Relaxed surfaces of Ni2N (P4/mmm)

Miller indices refer to the conventional cell with roughly a = 2.8 Å, c = 3.6 Å. A slab's termination, or an adsorbate's site, needn't be the most stable one. Unless it was free, the lattice is the bulk crystal's, which may come from another functional.

A (110) slab (4 N and 8 Ni atoms), relaxed in RPBE:
12
Lattice="3.6684 0 0 0 4.0188 0 0 0 20.0082" pbc="T T F"
N 1.834 0 6.899
Ni 0 0 7.021
Ni 1.834 2.009 7.071
Ni 1.834 0 8.959
Ni 0 2.009 9.035
N 1.834 2.009 9.014
Ni 0 0 10.973
N 1.834 0 10.994
Ni 1.834 2.009 11.049
Ni 1.834 0 12.937
Ni 0 2.009 12.987
N 1.834 2.009 13.11

A (110) slab with CO added as an adsorbate (1 C, 8 N, 16 Ni and 1 O atoms), relaxed in RPBE with the first 12 atoms held:
26
Lattice="3.6684 4.0188 0 -3.6684 4.0188 0 0 0 20.0082" pbc="T T F"
N -1.834 4.019 5.649
N 1.834 4.019 5.649
Ni 0 0 5.771
Ni -1.834 2.009 5.821
Ni 1.834 2.009 5.821
Ni 0 4.019 5.771
Ni -1.834 4.019 7.709
Ni 1.834 4.019 7.709
N -1.834 2.009 7.764
Ni 0 2.009 7.785
N 1.834 2.009 7.764
Ni 0 6.028 7.785
N 1.833 4.018 9.731
Ni 1.833 2.024 9.755
Ni -3.658 4.019 9.801
Ni -0.013 4.019 9.785
Ni 1.833 6.013 9.755
N -1.835 4.018 9.893
Ni -0.004 2.013 11.631
Ni -0.003 6.024 11.632
Ni 1.823 4.018 11.715
N 1.831 2.083 11.762
N 1.831 5.954 11.762
Ni -1.832 4.019 11.925
C -1.828 4.019 13.735
O -1.824 4.019 14.887

A (110) slab with CO added as an adsorbate (1 C, 8 N, 16 Ni and 1 O atoms), relaxed in RPBE with the first 12 atoms held:
26
Lattice="3.6684 4.0188 0 -3.6684 4.0188 0 0 0 20.0082" pbc="T T F"
N -1.834 4.019 5.649
N 1.834 4.019 5.649
Ni 0 0 5.771
Ni -1.834 2.009 5.821
Ni 1.834 2.009 5.821
Ni 0 4.019 5.771
Ni -1.834 4.019 7.709
Ni 1.834 4.019 7.709
N -1.834 2.009 7.764
Ni 0 2.009 7.785
N 1.834 2.009 7.764
Ni 0 6.028 7.785
N -1.831 4.012 9.695
N 1.834 4.036 9.739
Ni -0.003 4.075 9.717
Ni 0.003 7.997 9.678
Ni 1.71 2.005 9.827
Ni -1.715 2.015 9.871
Ni 0.001 5.97 11.62
Ni 1.833 3.991 11.718
N 1.864 2.063 11.761
Ni -2.067 3.955 11.937
N 1.828 5.996 11.859
Ni 0.027 1.818 12.004
C -3.191 4.427 13.346
O 0.162 0.217 14.46

A (110) slab with H2O added as an adsorbate (2 H, 20 N, 40 Ni and 1 O atoms), relaxed in r2SCAN with the first 36 atoms held:
63
Lattice="0 7.8577 0 -7.2556 -3.9288 0 0 0 21.8377" pbc="T T F"
N -5.442 0 5.7
N -1.814 0 5.7
N -5.442 3.929 5.7
N -1.814 3.929 5.7
Ni -5.442 -1.964 5.786
Ni -3.628 0 5.795
Ni 0 0 5.795
Ni -5.442 1.964 5.786
Ni -1.814 1.964 5.786
Ni -3.628 3.929 5.795
Ni 0 3.929 5.795
Ni -1.814 5.893 5.786
N -5.442 -1.964 7.692
Ni -3.628 -1.964 7.698
Ni -5.442 0 7.692
Ni -1.814 0 7.692
N -5.442 1.964 7.692
Ni -3.628 1.964 7.698
N -1.814 1.964 7.692
Ni 0 1.964 7.698
Ni -5.442 3.929 7.692
Ni -1.814 3.929 7.692
N -1.814 5.893 7.692
Ni 0 5.893 7.698
Ni -5.442 -1.964 9.669
N -5.442 0 9.669
Ni -3.628 0 9.669
N -1.814 0 9.669
Ni 0 0 9.669
Ni -5.442 1.964 9.669
Ni -1.814 1.964 9.669
N -5.442 3.929 9.669
Ni -3.628 3.929 9.669
N -1.814 3.929 9.669
Ni 0 3.929 9.669
Ni -1.814 5.893 9.669
Ni -5.442 0.003 11.64
Ni -1.816 0.001 11.64
N -5.442 1.965 11.623
Ni -3.627 1.964 11.626
N -1.809 1.964 11.638
Ni -5.442 3.925 11.641
Ni -1.816 3.928 11.64
N -1.819 5.893 11.64
Ni -0.003 5.894 11.612
Ni -7.251 -1.964 11.664
N -5.44 -1.964 11.745
Ni -3.631 -1.965 11.672
Ni -3.626 0.05 13.521
Ni -1.821 1.965 13.542
Ni -3.625 3.879 13.52
Ni -0.009 3.98 13.528
Ni -1.783 5.893 13.544
Ni -0.01 7.806 13.528
Ni -5.448 -1.964 13.632
N -5.444 0.032 13.609
N -1.819 0 13.648
Ni -5.469 1.963 13.551
N -5.444 3.895 13.61
N -1.818 3.929 13.648
O -5.523 -1.969 15.693
H -6.041 -2.759 15.901
H -6.087 -1.212 15.903

A (110) slab with NH3 added as an adsorbate (3 H, 21 N and 40 Ni atoms), relaxed in r2SCAN with the first 36 atoms held:
64
Lattice="0 7.8577 0 -7.2556 -3.9288 0 0 0 21.8377" pbc="T T F"
N -5.442 0 5.7
N -1.814 0 5.7
N -5.442 3.929 5.7
N -1.814 3.929 5.7
Ni -5.442 -1.964 5.786
Ni -3.628 0 5.795
Ni 0 0 5.795
Ni -5.442 1.964 5.786
Ni -1.814 1.964 5.786
Ni -3.628 3.929 5.795
Ni 0 3.929 5.795
Ni -1.814 5.893 5.786
N -5.442 -1.964 7.692
Ni -3.628 -1.964 7.698
Ni -5.442 0 7.692
Ni -1.814 0 7.692
N -5.442 1.964 7.692
Ni -3.628 1.964 7.698
N -1.814 1.964 7.692
Ni 0 1.964 7.698
Ni -5.442 3.929 7.692
Ni -1.814 3.929 7.692
N -1.814 5.893 7.692
Ni 0 5.893 7.698
Ni -5.442 -1.964 9.669
N -5.442 0 9.669
Ni -3.628 0 9.669
N -1.814 0 9.669
Ni 0 0 9.669
Ni -5.442 1.964 9.669
Ni -1.814 1.964 9.669
N -5.442 3.929 9.669
Ni -3.628 3.929 9.669
N -1.814 3.929 9.669
Ni 0 3.929 9.669
Ni -1.814 5.893 9.669
Ni -5.442 0.003 11.639
Ni -1.812 -0.001 11.638
N -5.442 1.964 11.618
Ni -3.625 1.964 11.617
N -1.807 1.964 11.637
Ni -5.442 3.925 11.639
Ni -1.813 3.928 11.638
N -1.82 5.893 11.637
Ni -0.003 5.893 11.617
Ni -7.25 -1.965 11.671
Ni -3.632 -1.965 11.671
N -5.441 -1.965 11.76
Ni -3.621 0.056 13.514
Ni -1.832 1.964 13.542
Ni -3.621 3.874 13.518
Ni -0.007 3.983 13.518
Ni -1.793 5.893 13.541
Ni -0.007 7.805 13.521
N -5.442 0.037 13.593
Ni -5.444 1.963 13.553
N -5.442 3.889 13.593
Ni -5.437 -1.965 13.666
N -1.814 -0.001 13.654
N -1.813 3.928 13.653
N -5.432 -1.966 15.664
H -5.415 -2.926 15.992
H -6.267 -1.51 16.016
H -4.622 -1.475 16.023
